Relaxed structures from a DFT study of SiI2OC(CH3)(CHC(CH3)(O)) adsorbed on Si-terminated MnP-type RhSi(011) (axes b < a < c)

They can include metastable forms and reference structures, such as a clean host or a free molecule. Learned potentials proposed many of the starting structures, and made any amorphous part.

A slab (C5H7I2O2Rh48Si49), relaxed in rev-vdW-DF2 with the first 48 atoms held:
113
Lattice="13.2151 0 0 -5.5688 11.9845 0 0 0 25" pbc="T T F"
Si 12.645 1.027 6
Si 5.431 1.414 6
Si 7.949 4.023 6
Si 0.735 4.41 6
Si 3.253 7.019 6
Si 9.255 7.406 6
Si -1.443 10.016 6
Si 4.559 10.403 6
Rh 10.353 0.718 6.726
Rh 1.421 2.201 6.726
Rh 5.657 3.714 6.726
Rh 9.94 5.197 6.726
Rh 0.961 6.71 6.726
Rh 5.244 8.194 6.726
Rh -3.735 9.707 6.726
Rh 0.548 11.19 6.726
Rh 3.475 0.243 6.992
Rh 7.711 1.756 6.992
Rh -1.221 3.239 6.992
Rh 3.015 4.752 6.992
Rh 7.298 6.235 6.992
Rh -1.681 7.748 6.992
Rh 2.602 9.231 6.992
Rh 6.838 10.744 6.992
Si 3.701 2.543 7.718
Si 9.702 2.93 7.718
Si -0.995 5.539 7.718
Si 5.006 5.926 7.718
Si 7.524 8.535 7.718
Si 0.31 8.922 7.718
Si 2.828 11.531 7.718
Si -4.386 11.918 7.718
Si 0.161 2.173 8.795
Si 6.162 2.559 8.795
Si 8.68 5.169 8.795
Si 1.466 5.556 8.795
Si 3.984 8.165 8.795
Si -3.23 8.552 8.795
Si -0.712 11.161 8.795
Si 5.289 11.548 8.795
Rh 6.848 0.35 9.521
Rh 11.084 1.863 9.521
Rh 2.152 3.346 9.521
Rh 6.388 4.859 9.521
Rh -2.544 6.343 9.521
Rh 1.692 7.856 9.521
Rh 5.975 9.339 9.521
Rh -3.004 10.852 9.521
Rh 4.224 1.396 9.741
Rh 8.446 2.925 9.745
Rh -0.479 4.396 9.736
Rh 3.746 5.921 9.725
Rh 3.356 10.384 9.732
Rh 7.57 11.909 9.722
Rh 8.048 7.396 9.787
Rh -0.953 8.901 9.77
Si 9.128 0.705 10.476
Si 1.929 1.084 10.49
Si 4.44 3.708 10.475
Si 10.439 4.062 10.497
Si -0.267 6.693 10.497
Si 5.737 7.094 10.488
Si 8.244 9.711 10.474
Si 1.072 10.073 10.477
Si 11.716 0.769 11.647
Si 9.459 6.418 11.57
Si 2.318 6.772 11.647
Si -2.374 9.814 11.64
Si 5.618 0.463 11.668
Si 0.912 3.449 11.654
Si 6.975 3.792 11.671
Si 4.789 9.408 11.69
Rh 3.002 4.544 12.196
Rh 6.857 10.56 12.235
Rh 3.313 0.166 12.287
Rh 7.727 1.587 12.258
Rh -1.389 3.137 12.261
Rh 7.182 6.109 12.349
Rh 2.463 9.145 12.254
Rh -1.715 7.595 12.356
Rh 0.717 1.17 12.508
Rh 5.02 2.644 12.482
Rh 0.32 5.645 12.514
Rh 4.526 7.106 12.472
Rh 8.839 8.586 12.5
Rh -0.14 10.147 12.494
Rh 4.149 11.601 12.494
Rh 9.242 4.182 12.599
Si 9.955 1.913 13.031
Si -1.928 5.277 13.038
Si -4.176 10.941 13.04
Si 1.851 11.332 13.029
Si 2.712 2.355 13.059
Si 0.593 7.939 13.052
Si 6.519 8.361 13.233
Si 5.174 4.922 13.276
Si 7.912 6.063 14.504
H 2.369 5.307 14.911
I -3.014 7.734 14.869
O 5.062 5.113 14.98
C 6.177 8.019 15.133
C 4.285 6.232 15.234
C 4.754 7.517 15.173
H 4.011 8.293 15.384
O 7.077 6.985 15.601
C 2.895 5.907 15.675
H 5.696 10.055 15.693
I 8.497 4.083 15.908
H 2.313 6.813 15.887
C 6.361 9.242 16.02
H 7.397 9.605 15.955
H 2.949 5.294 16.59
H 6.136 8.992 17.069

A slab (C5H7I2O2Rh48Si49), relaxed in rev-vdW-DF2 with the first 48 atoms held:
113
Lattice="13.2151 0 0 -5.5688 11.9845 0 0 0 25" pbc="T T F"
Si 12.645 1.027 6
Si 5.431 1.414 6
Si 7.949 4.023 6
Si 0.735 4.41 6
Si 3.253 7.019 6
Si 9.255 7.406 6
Si -1.443 10.016 6
Si 4.559 10.403 6
Rh 10.353 0.718 6.726
Rh 1.421 2.201 6.726
Rh 5.657 3.714 6.726
Rh 9.94 5.197 6.726
Rh 0.961 6.71 6.726
Rh 5.244 8.194 6.726
Rh -3.735 9.707 6.726
Rh 0.548 11.19 6.726
Rh 3.475 0.243 6.992
Rh 7.711 1.756 6.992
Rh -1.221 3.239 6.992
Rh 3.015 4.752 6.992
Rh 7.298 6.235 6.992
Rh -1.681 7.748 6.992
Rh 2.602 9.231 6.992
Rh 6.838 10.744 6.992
Si 3.701 2.543 7.718
Si 9.702 2.93 7.718
Si -0.995 5.539 7.718
Si 5.006 5.926 7.718
Si 7.524 8.535 7.718
Si 0.31 8.922 7.718
Si 2.828 11.531 7.718
Si -4.386 11.918 7.718
Si 0.161 2.173 8.795
Si 6.162 2.559 8.795
Si 8.68 5.169 8.795
Si 1.466 5.556 8.795
Si 3.984 8.165 8.795
Si -3.23 8.552 8.795
Si -0.712 11.161 8.795
Si 5.289 11.548 8.795
Rh 6.848 0.35 9.521
Rh 11.084 1.863 9.521
Rh 2.152 3.346 9.521
Rh 6.388 4.859 9.521
Rh -2.544 6.343 9.521
Rh 1.692 7.856 9.521
Rh 5.975 9.339 9.521
Rh -3.004 10.852 9.521
Rh 4.234 1.397 9.69
Rh 8.439 2.924 9.734
Rh -0.465 4.396 9.726
Rh 8.052 7.39 9.717
Rh -0.951 8.916 9.736
Rh 3.352 10.385 9.73
Rh 7.555 11.896 9.715
Rh 3.737 5.896 9.78
Si 1.946 1.083 10.413
Si 9.11 0.709 10.478
Si 4.426 3.685 10.504
Si 10.446 4.085 10.468
Si -0.267 6.704 10.478
Si 5.768 7.074 10.47
Si 8.263 9.696 10.516
Si 1.057 10.069 10.487
Si 11.664 0.756 11.643
Si 5.601 0.471 11.66
Si 0.96 3.416 11.667
Si 6.974 3.8 11.687
Si 9.447 6.482 11.667
Si 2.311 6.791 11.66
Si 4.765 9.454 11.678
Si -2.411 9.799 11.721
Rh 3.306 0.171 12.126
Rh -1.388 3.152 12.217
Rh 7.155 6.178 12.227
Rh 0.671 1.108 12.33
Rh 7.689 1.589 12.26
Rh -1.661 7.565 12.265
Rh 2.457 9.16 12.254
Rh 6.856 10.547 12.27
Rh 4.964 2.64 12.502
Rh 9.229 4.168 12.486
Rh 2.957 4.595 12.476
Rh 0.317 5.607 12.49
Rh 4.546 7.149 12.464
Rh 8.865 8.655 12.525
Rh -0.153 10.143 12.511
Rh 4.126 11.63 12.502
Si 9.924 1.958 13.024
Si -1.984 5.334 13.026
Si 1.824 11.332 13.041
Si 0.565 7.929 13.088
Si 6.551 8.33 13.069
Si 5.296 4.948 13.167
Si 2.623 2.209 13.257
Si -4.115 11.005 13.293
Si 2.725 4.807 14.733
H -0.033 2.917 14.9
H 0.134 1.138 14.961
O -3.932 11.188 14.965
C 2.019 2.244 15.135
H -1.413 10.251 15.258
C 0.518 2.086 15.365
C -2.852 11.796 15.589
C 2.862 1.151 15.726
O 2.372 3.533 15.726
I 5.317 5.023 15.823
I 1.686 6.801 15.918
C -1.862 10.804 16.106
H 3.764 1.491 16.239
H 0.327 2.092 16.452
H -2.362 10.061 16.745
H -1.058 11.292 16.671

A slab (C5H7I2O2Rh48Si49), relaxed in rev-vdW-DF2 with the first 48 atoms held:
113
Lattice="13.2151 0 0 -5.5688 11.9845 0 0 0 25" pbc="T T F"
Si 12.645 1.027 6
Si 5.431 1.414 6
Si 7.949 4.023 6
Si 0.735 4.41 6
Si 3.253 7.019 6
Si 9.255 7.406 6
Si -1.443 10.016 6
Si 4.559 10.403 6
Rh 10.353 0.718 6.726
Rh 1.421 2.201 6.726
Rh 5.657 3.714 6.726
Rh 9.94 5.197 6.726
Rh 0.961 6.71 6.726
Rh 5.244 8.194 6.726
Rh -3.735 9.707 6.726
Rh 0.548 11.19 6.726
Rh 3.475 0.243 6.992
Rh 7.711 1.756 6.992
Rh -1.221 3.239 6.992
Rh 3.015 4.752 6.992
Rh 7.298 6.235 6.992
Rh -1.681 7.748 6.992
Rh 2.602 9.231 6.992
Rh 6.838 10.744 6.992
Si 3.701 2.543 7.718
Si 9.702 2.93 7.718
Si -0.995 5.539 7.718
Si 5.006 5.926 7.718
Si 7.524 8.535 7.718
Si 0.31 8.922 7.718
Si 2.828 11.531 7.718
Si -4.386 11.918 7.718
Si 0.161 2.173 8.795
Si 6.162 2.559 8.795
Si 8.68 5.169 8.795
Si 1.466 5.556 8.795
Si 3.984 8.165 8.795
Si -3.23 8.552 8.795
Si -0.712 11.161 8.795
Si 5.289 11.548 8.795
Rh 6.848 0.35 9.521
Rh 11.084 1.863 9.521
Rh 2.152 3.346 9.521
Rh 6.388 4.859 9.521
Rh -2.544 6.343 9.521
Rh 1.692 7.856 9.521
Rh 5.975 9.339 9.521
Rh -3.004 10.852 9.521
Rh 4.228 1.398 9.726
Rh 8.448 2.926 9.738
Rh 3.742 5.914 9.723
Rh 8.052 7.385 9.737
Rh -0.955 8.925 9.697
Rh 3.354 10.383 9.732
Rh 7.564 11.91 9.728
Rh -0.453 4.412 9.768
Si -0.26 6.731 10.416
Si 9.126 0.711 10.483
Si 1.938 1.073 10.465
Si 4.428 3.703 10.484
Si 10.462 4.077 10.535
Si 5.744 7.071 10.493
Si 8.245 9.692 10.475
Si 1.069 10.059 10.469
Si 0.925 3.383 11.642
Si -2.391 9.752 11.641
Si 5.611 0.463 11.669
Si 11.68 0.795 11.67
Si 7.019 3.781 11.674
Si 9.488 6.399 11.73
Si 2.26 6.797 11.682
Si 4.716 9.439 11.675
Rh -1.654 7.536 12.119
Rh 3.299 0.146 12.232
Rh 3.007 4.569 12.231
Rh 7.711 1.571 12.26
Rh -1.398 3.146 12.305
Rh 7.136 6.15 12.265
Rh 2.405 9.128 12.26
Rh 6.832 10.55 12.256
Rh -0.178 10.143 12.437
Rh 0.698 1.129 12.452
Rh 5 2.628 12.505
Rh 9.24 4.167 12.532
Rh 0.32 5.524 12.479
Rh 4.516 7.144 12.519
Rh 8.846 8.603 12.481
Rh 4.133 11.618 12.496
Si 5.236 4.927 13.036
Si 6.532 8.322 13.03
Si -4.145 10.911 13.037
Si 1.825 11.297 13.043
Si 9.936 1.943 13.088
Si 2.711 2.311 13.134
Si 0.437 7.942 13.254
Si -1.926 5.358 13.357
Si 0.894 5.115 14.67
O 0.22 7.948 14.942
H -1.283 10.178 14.929
C -1.723 5.64 15.323
I 1.56 2.562 15.546
C -1.056 8.115 15.451
C -1.932 7.097 15.601
O -0.377 5.245 15.721
I 2.911 6.197 15.788
C -1.345 9.528 15.828
H 10.697 3.704 15.885
H 9.486 5.012 15.85
H -2.914 7.364 16
C 10.526 4.766 16.113
H -2.343 9.638 16.271
H -0.587 9.897 16.537
H 10.669 4.923 17.194
